Relaxed structures: I4/mcm Co2B(110) on R3m Sb2TeSe2(0001)

1 cell of Co2B(110) on 1 of Sb2TeSe2(0001), with [1-11] along [1-210]; the film is strained by +2.5% and −3.1% in the plane and +0.3% along its normal. The learned potential PET-MAD placed the film on the substrate, for up to three pairs of terminations. DFT then relaxed up to 6 Å on each side of the interface, with the rest of the substrate held and the rest of the film rigid, and the same atoms of each slab alone.

The interface (8 B, 16 Co, 6 Sb, 6 Se and 3 Te atoms), relaxed in r2SCAN+rVV10:
39
Lattice="4.1135 0 0 -2.0567 3.5624 0 0 0 56" pbc="T T F"
Se 0.005 2.375 7.201
Sb -2.054 3.562 8.697
Se 2.062 1.19 10.528
Sb 0 2.375 12.376
Te 0 0 14.146
Se 2.057 1.188 17.134
Sb 0 2.375 18.641
Se 0 0 20.447
Sb 2.057 1.188 22.295
Te 0 2.375 24.065
Se 0 0 27.053
Sb 2.057 1.188 28.56
Se 0.032 2.352 30.377
Sb 3.311 0.461 32.25
Te 0.193 2.258 34.659
Co 2.24 1.058 36.092
Co -1.851 3.443 36.056
Co 0.19 2.249 37.211
B 3.284 0.464 37.788
B 2.248 2.259 37.786
Co 1.224 0.471 38.374
Co -0.823 1.666 39.524
Co 1.209 2.837 39.526
Co 1.222 0.47 40.688
B 3.279 0.471 41.274
B 2.25 2.252 41.274
Co 0.194 2.252 41.843
Co 2.261 1.071 43.017
Co -1.874 3.433 43.017
Co 0.194 2.252 44.191
B 3.279 0.471 44.759
B 2.25 2.252 44.759
Co 1.222 0.471 45.327
Co -0.846 1.652 46.501
Co 1.233 2.852 46.501
Co 1.222 0.471 47.676
B 3.279 0.471 48.244
B 2.25 2.252 48.244
Co 0.194 2.252 48.812

The strained slab of I4/mcm Co2B(110) alone (8 B and 16 Co atoms), relaxed in r2SCAN+rVV10:
24
Lattice="4.1135 0 0 -2.0567 3.5624 0 0 0 25.92" pbc="T T F"
Co -1.866 3.436 6.612
Co 2.225 1.048 6.678
Co 0.177 2.242 7.554
B 3.278 0.462 8.335
B 2.243 2.255 8.335
Co 1.221 0.469 8.908
Co 1.218 2.843 10.047
Co -0.83 1.66 10.053
Co 1.226 0.472 11.223
B 3.279 0.47 11.805
B 2.251 2.251 11.805
Co 0.194 2.251 12.373
Co 2.262 1.07 13.547
Co -1.874 3.432 13.547
Co 0.194 2.251 14.721
B 3.279 0.47 15.29
B 2.251 2.251 15.29
Co 1.222 0.47 15.858
Co -0.845 1.651 17.032
Co 1.233 2.851 17.032
Co 1.222 0.47 18.206
B 3.279 0.47 18.774
B 2.251 2.251 18.774
Co 0.194 2.251 19.343

The interface (8 B, 16 Co, 6 Sb, 6 Se and 3 Te atoms), relaxed in r2SCAN+rVV10:
39
Lattice="4.1135 0 0 -2.0567 3.5624 0 0 0 56" pbc="T T F"
Se 0.005 2.375 6.987
Sb -2.054 3.562 8.482
Se 2.062 1.19 10.313
Sb 0 2.375 12.162
Te 0 0 13.931
Se 2.057 1.188 16.92
Sb 0 2.375 18.426
Se 0 0 20.233
Sb 2.057 1.188 22.081
Te 0 2.375 23.85
Se 0 0 26.839
Sb 2.057 1.188 28.345
Se -0.005 2.374 30.195
Sb 0.005 0.001 32.064
Te 2.055 1.185 33.853
Co 2.048 1.196 36.295
B -0.006 1.192 36.778
B -1.04 2.982 36.782
Co 1.02 2.978 37.379
Co 1.024 0.606 38.546
Co 3.075 1.789 38.542
Co 1.021 2.979 39.699
B -0.008 1.198 40.283
B -1.036 2.978 40.282
Co 2.049 1.197 40.88
Co 0.003 0.016 42.031
Co -0.019 2.379 42.031
Co 2.049 1.197 43.205
B -0.008 1.197 43.773
B -1.036 2.979 43.773
Co 1.021 2.979 44.342
Co 1.01 0.597 45.516
Co -1.025 1.798 45.516
Co 1.021 2.979 46.69
B -0.008 1.197 47.258
B -1.036 2.979 47.258
Co 2.049 1.197 47.827
Co 0.003 0.016 49.001
Co -0.019 2.379 49.001

The strained slab of I4/mcm Co2B(110) alone (8 B and 16 Co atoms), relaxed in r2SCAN+rVV10:
24
Lattice="4.1135 0 0 -2.0567 3.5624 0 0 0 25.92" pbc="T T F"
Co 1.964 1.149 6.612
B -0.052 1.284 7.157
B -0.978 2.896 7.158
Co 1.104 3.024 7.682
Co 1.026 0.606 8.875
Co 3.068 1.784 8.911
Co 1.017 2.975 10.046
B -0.006 1.189 10.632
B -1.042 2.983 10.632
Co 2.049 1.197 11.215
Co 0.004 0.016 12.373
Co -0.018 2.378 12.373
Co 2.049 1.197 13.547
B -0.007 1.197 14.115
B -1.036 2.978 14.115
Co 1.021 2.978 14.684
Co 1.01 0.597 15.858
Co -1.025 1.797 15.858
Co 1.021 2.978 17.032
B -0.007 1.197 17.6
B -1.036 2.978 17.6
Co 2.049 1.197 18.169
Co 0.004 0.016 19.343
Co -0.018 2.378 19.343
